Relaxed crystal structures

Hf2Co6B (Fm-3m), relaxed in r2SCAN:
{"group": "Fm-3m", "cell": {"a": 7.485}, "sites": [["Hf", "8c", 0.25, 0.25, 0.25], ["Co", "24e", 0.2604, 0, 0], ["B", "4a", 0, 0, 0]]}

Pd6Cd2B (Fm-3m), relaxed in r2SCAN:
{"group": "Fm-3m", "cell": {"a": 8.147}, "sites": [["Pd", "24e", 0.2552, 0, 0], ["Cd", "8c", 0.25, 0.25, 0.25], ["B", "4a", 0, 0, 0]]}
